Relaxed structures from a DFT study of gaseous InCl(NEt2); name: chloro(diethylamido)indium

They can include metastable forms and fragments. An ion may have rearranged or come apart. Learned potentials proposed many of the starting structures.

The neutral form of InCl(NEt2) (4 C, 1 Cl, 10 H, 1 In and 1 N atoms, doublet), relaxed in ωB97X-D3(BJ):
17
pbc="F F F"
In 0.118 2.684 0.445
Cl -1.952 1.725 1.371
C 1.376 -0.263 2.034
C 0.591 -0.911 0.903
N 0.284 0.026 -0.148
C -0.543 -0.514 -1.197
C -0.911 0.539 -2.233
H 1.664 -1.009 2.791
H 0.762 0.501 2.538
H 2.294 0.212 1.653
H 1.157 -1.757 0.462
H -0.354 -1.345 1.284
H -1.455 -0.95 -0.745
H -0.003 -1.361 -1.668
H -1.541 1.32 -1.778
H -1.481 0.093 -3.062
H -0.007 1.01 -2.651

The cation of InCl(NEt2) (4 C, 1 Cl, 10 H, 1 In and 1 N atoms, charge +1, singlet), relaxed in ωB97X-D3(BJ):
17
pbc="F F F"
In -1.29 0.815 0.807
Cl -2.92 1.911 1.827
C 1.271 0.249 2.029
C 1.375 -0.361 0.641
N 0.19 -0.001 -0.13
C -0.052 -0.542 -1.462
C -1.424 -0.094 -1.94
H 2.152 0.04 2.652
H 0.408 -0.174 2.587
H 1.184 1.352 1.974
H 2.271 0.025 0.125
H 1.473 -1.458 0.708
H 0.01 -1.644 -1.448
H 0.727 -0.171 -2.149
H -2.227 -0.51 -1.294
H -1.655 -0.447 -2.956
H -1.494 1.01 -1.971

The anion of InCl(NEt2) (4 C, 1 Cl, 10 H, 1 In and 1 N atoms, charge -1, singlet), relaxed in ωB97X-D3(BJ):
17
pbc="F F F"
In -0.868 1.259 2.414
Cl -0.111 3.578 1.609
C 1.896 0.732 -0.485
C 0.366 0.866 -0.537
N -0.312 0.276 0.595
C -0.473 -1.155 0.521
C -1.595 -1.622 -0.422
H 2.28 1.264 0.4
H 2.374 1.165 -1.384
H 2.209 -0.324 -0.412
H 0.122 1.941 -0.571
H 0.007 0.436 -1.499
H 0.468 -1.673 0.224
H -0.706 -1.537 1.536
H -1.674 -2.725 -0.446
H -1.422 -1.275 -1.454
H -2.561 -1.208 -0.088

The neutral form of In(NEt2) (4 C, 10 H, 1 In and 1 N atoms, singlet), relaxed in ωB97X-D3(BJ):
16
pbc="F F F"
In 2.093 0.846 0.564
C -0.721 1.193 2.049
C -0.994 0.322 0.828
N 0.205 0.082 0.055
C -0.043 -0.742 -1.107
C 1.227 -0.988 -1.914
H -1.638 1.371 2.632
H -0.324 2.18 1.753
H 0.009 0.713 2.724
H -1.773 0.813 0.205
H -1.444 -0.637 1.164
H -0.474 -1.722 -0.809
H -0.803 -0.272 -1.768
H 1.03 -1.616 -2.796
H 1.658 -0.038 -2.276
H 1.991 -1.505 -1.305

The cation of In(NEt2) (4 C, 10 H, 1 In and 1 N atoms, charge +1, doublet), relaxed in ωB97X-D3(BJ):
16
pbc="F F F"
In 0.645 2.273 -0.924
C 0.299 1.129 2.168
C -0.047 -0.12 1.37
N 0.034 0.118 -0.048
C -0.268 -0.99 -0.918
C -0.149 -0.601 -2.384
H 0.234 0.935 3.249
H -0.4 1.953 1.947
H 1.332 1.461 1.964
H -1.068 -0.481 1.607
H 0.625 -0.963 1.624
H 0.411 -1.829 -0.666
H -1.285 -1.358 -0.677
H -0.38 -1.455 -3.037
H -0.859 0.203 -2.644
H 0.876 -0.276 -2.631

The anion of In(NEt2) (4 C, 10 H, 1 In and 1 N atoms, charge -1, doublet), relaxed in ωB97X-D3(BJ):
16
pbc="F F F"
In 0.02 1.076 2.897
C 1.632 1.02 -0.896
C 0.239 1.175 -0.263
N 0.006 0.328 0.884
C -0.236 -1.06 0.57
C -1.639 -1.35 0.009
H 1.756 1.687 -1.769
H 2.408 1.269 -0.153
H 1.811 -0.014 -1.235
H 0.126 2.227 0.057
H -0.523 1.023 -1.061
H 0.515 -1.47 -0.144
H -0.114 -1.65 1.497
H -2.404 -1.05 0.744
H -1.771 -2.425 -0.216
H -1.827 -0.787 -0.921
